Relaxed surfaces of TlCd5O7H6F5 (P1)

Miller indices refer to the conventional cell with roughly a = 6.5 Å, b = 5.9 Å, c = 8.0 Å, alpha = 77.3°, beta = 70.0°, gamma = 72.6°. A slab's termination, or an adsorbate's site, needn't be the most stable one. Unless it was free, the lattice is the bulk crystal's, which may come from another functional.

A (101) slab (10 Cd, 10 F, 12 H, 14 O and 2 Tl atoms), relaxed in r2SCAN+rVV10 with the first 24 atoms held:
48
Lattice="5.8406 0 0 0.1313 8.3927 0 0 0 24.3811" pbc="T T F"
F 1 7.802 10.035
O 2.75 2.146 10.105
O 4.795 4.933 10.09
H 2.116 2.61 10.686
H 4.187 5.392 10.707
Cd 1.048 5.58 10.711
Cd 4.787 2.82 10.79
Cd 2.913 0.042 10.923
H 5.639 0.272 10.99
O 5.002 0.73 11.579
F 3.07 6.236 11.641
F 1 3.444 11.665
O 0.237 6.224 12.716
F 3.946 3.502 12.835
O 1.996 0.584 12.918
H 0.887 5.777 13.294
H 2.694 0.101 13.492
Cd 1.969 2.738 13.595
Tl 5.911 8.387 13.62
Cd 4.059 5.666 13.65
H 5.137 2.653 13.831
F 1.988 4.901 14.319
O 3.965 7.788 14.292
O 5.788 2.194 14.398
O 3.752 3.549 7.115
O 5.628 6.308 7.337
F 1.703 0.776 7.381
H 4.495 3.064 7.509
H 0.516 5.779 7.763
Cd 1.944 2.86 8.148
Tl 3.776 5.563 8.131
Cd 5.807 8.359 8.12
H 3.063 8.331 8.268
F 5.655 2.181 8.732
O 1.801 5.046 8.705
O 3.742 7.874 8.813
F 2.899 2.231 15.66
O 4.779 4.989 15.684
O 0.982 7.814 15.747
Cd 3.121 8.377 16.191
H 4.142 5.472 16.258
Cd 1.045 5.619 16.315
H 0.337 8.281 16.324
Cd 5.02 2.865 16.396
H 1.737 3.159 16.898
F 4.79 0.797 17.125
F 3.002 6.365 17.079
O 1.002 3.676 17.259

A (101) slab (10 Cd, 10 F, 12 H, 14 O and 2 Tl atoms), relaxed in r2SCAN+rVV10 with the first 24 atoms held:
48
Lattice="5.8406 0 0 0.1313 8.3927 0 0 0 24.2793" pbc="T T F"
O 0.237 6.224 9.881
F 3.946 3.502 10
O 1.996 0.584 10.083
H 0.887 5.777 10.459
H 2.694 0.101 10.657
Cd 1.969 2.738 10.76
Cd 4.059 5.666 10.815
Tl 5.911 8.387 10.785
H 5.137 2.653 10.996
F 1.988 4.901 11.484
O 3.965 7.788 11.458
O 5.788 2.194 11.563
F 2.982 2.198 12.716
O 4.863 4.935 12.787
O 1.068 7.722 12.771
H 4.229 5.399 13.367
H 0.459 8.181 13.388
Cd 3.161 8.369 13.393
Cd 1.06 5.609 13.471
Cd 5.026 2.831 13.604
H 1.911 3.061 13.671
F 5.051 0.633 14.322
O 1.275 3.519 14.26
F 3.113 6.233 14.346
H 5.057 4.824 6.112
O 5.659 4.385 6.717
O 2.964 2.041 7.246
F 1.23 7.648 7.19
H 2.224 2.545 7.616
Cd 1.074 5.594 7.942
Cd 4.848 2.813 7.963
Cd 2.935 0.048 8.128
H 5.744 0.158 8.064
O 5.092 0.628 8.631
F 3.12 6.202 8.694
F 1.051 3.443 8.861
O 2.289 0.529 15.462
F 0.301 6.238 15.6
O 4.182 3.311 15.716
H 2.954 0.087 16.032
Cd 0.212 0.086 16.272
Tl 2.078 2.825 16.299
H 4.918 2.824 16.27
Cd 4.103 5.546 16.256
H 1.54 5.4 16.736
O 0.255 2.114 16.95
F 4.29 7.618 16.961
O 2.255 4.9 17.163

A (120) slab (20 Cd, 20 F, 24 H, 28 O and 4 Tl atoms), relaxed in r2SCAN+rVV10 with the first 48 atoms held:
96
Lattice="8.1089 0 0 -3.2549 12.0343 0 0 0 24.1191" pbc="T T F"
F -0.552 2.256 10.044
F 2.365 3.335 9.989
F -0.025 10.242 9.971
O 3.047 11.383 9.988
O 3.685 6.27 10.143
O -1.418 7.511 10.101
H 3.942 11.417 10.486
Cd 1.65 5.446 10.614
Tl 5.771 5.409 10.606
H 3.755 7.127 10.615
H -0.557 7.508 10.565
Cd 2.012 9.481 10.627
Cd 5.544 1.347 10.728
Cd -2.138 9.561 10.709
Cd 1.452 1.353 10.762
H 3.92 3.396 10.831
H 0.159 11.725 10.786
H -0.33 3.713 10.857
O 3.494 0.545 11.253
O 4.782 3.409 11.292
O -0.284 4.586 11.302
F 1.015 7.548 11.312
O -2.856 11.518 11.328
F 3.964 8.603 11.378
F 2.316 4.81 12.741
O 5.388 5.951 12.758
F -1.465 8.858 12.815
F 1.452 9.937 12.76
O 6.026 0.838 12.914
O 0.923 2.079 12.872
H 1.784 2.076 13.336
H 6.283 5.985 13.256
Cd 3.992 0.014 13.385
H 6.097 1.695 13.385
Cd 4.353 4.049 13.398
Tl 4.857 12.011 13.377
Cd 0.203 4.129 13.48
Cd 4.63 7.949 13.499
Cd 0.538 7.955 13.532
H 2.5 6.293 13.557
H 3.006 9.998 13.602
H -1.244 10.315 13.628
O 2.58 7.147 14.024
F 3.356 2.115 14.083
F 6.305 3.17 14.148
O -0.515 6.086 14.099
O 3.868 10.011 14.062
O -1.198 11.188 14.073
O 3.867 4.763 7.232
O 1.392 11.573 7.227
O 7.487 0.904 7.264
F 0.886 3.531 7.32
F 0.04 8.741 7.342
F 5.246 7.691 7.38
H 4.677 0.463 7.546
H 0.324 0.881 7.498
H 4.772 4.765 7.631
Cd 2.941 2.966 7.878
H 1.668 8.884 7.934
H 5.418 9.204 7.902
Cd -0.544 10.813 7.861
Tl 3.435 10.993 7.874
Cd 6.964 2.963 7.994
H 1.111 5.156 7.967
Cd -0.879 6.831 8.01
Cd 3.301 6.757 7.956
F 2.053 0.93 8.344
O -2.622 10.124 8.278
O 1.185 6.026 8.412
O 2.554 8.921 8.366
F 4.91 1.967 8.476
O 6.256 4.912 8.54
O 7.673 0.521 15.475
F 3.742 4.541 15.577
F 1.329 11.381 15.566
F 0.924 3.43 15.686
O 5.139 7.373 15.797
O -0.043 8.599 15.781
Cd 3.466 10.724 16.139
Cd 6.943 2.446 16.196
Tl -0.883 6.455 16.166
Cd 3.024 6.721 16.173
H 5.213 8.265 16.231
H 0.854 8.641 16.192
Cd -0.808 10.683 16.234
Cd 2.93 2.455 16.278
H 1.041 0.656 16.387
H 4.865 0.948 16.596
H 5.49 4.574 16.617
H 1.144 4.999 16.676
F 2.479 8.847 16.713
F 5.365 9.753 16.831
O 1.916 0.645 16.851
O 4.941 1.876 16.868
O 6.426 4.558 16.878
O 1.161 5.934 16.952

A (112) slab (15 Cd, 15 F, 18 H, 21 O and 3 Tl atoms), relaxed in r2SCAN+rVV10 with the first 27 atoms held:
72
Lattice="7.2179 0 0 -0.1587 10.2993 0 0 0 25.0995" pbc="T T F"
H 5.274 10.167 10.625
H 4.749 6.91 10.837
H 4.77 3.443 10.907
O 3.807 3.449 11.091
O 3.798 6.906 11.063
H 1.406 8.569 11.09
F 3.658 10.225 11.059
O 1.333 1.677 12.019
F 1.258 5.175 12.085
O 1.327 8.565 12.064
Tl 0.045 0.041 12.532
Cd 3.451 1.702 12.509
Cd 3.529 5.171 12.474
Cd -0.027 3.331 12.604
Cd 7.097 6.927 12.564
Cd 3.526 8.521 12.624
O 5.651 1.682 13.011
F 5.79 5.138 12.968
O 5.734 8.645 13.099
H 5.584 1.668 13.987
F 3.379 3.469 14.041
O 3.214 6.745 14.043
H 5.625 8.633 14.118
F 3.212 10.293 14.076
H 2.258 6.734 14.262
H 1.754 0.01 14.544
H 1.733 3.477 14.474
H -0.026 6.949 6.804
H 0.586 0.037 6.864
H 4.519 1.692 7.379
F 6.914 3.238 7.531
O 6.49 6.937 7.458
O 0.498 10.265 7.821
O 4.387 1.563 8.328
O 4.189 5.013 8.317
F 4.14 8.671 8.468
Cd 6.399 5.075 8.627
Cd 6.523 8.577 8.82
Cd 2.797 0.008 8.872
Cd 6.694 1.627 8.941
Tl 2.986 3.493 8.97
Cd 3.049 6.757 8.972
O 1.386 5.21 9.281
O 1.722 1.891 9.536
F 1.588 8.401 9.479
H 1.255 5.234 10.246
F 6.361 3.418 10.447
F 6.348 6.845 10.424
O 6.229 10.178 10.39
H 1.599 1.872 10.56
O 0.793 3.473 14.738
H 5.516 5.043 14.712
F 0.677 6.833 14.725
O 0.804 0.013 14.789
F 5.454 1.903 15.69
O 5.413 5.065 15.689
O 5.377 8.483 15.656
Tl 4.104 6.923 16.072
Cd 0.54 1.722 16.225
Cd 3.946 3.458 16.164
Cd 4.275 10.264 16.207
Cd 0.417 5.1 16.255
Cd 0.317 8.627 16.259
F 2.947 1.593 16.68
O 2.643 8.674 16.827
O 2.838 5.304 16.862
F 6.637 0.089 17.324
F 0.209 6.862 17.54
O 0.609 3.382 17.627
H 2.596 5.389 17.794
H 2.556 8.591 17.786
H 0.11 3.298 18.442
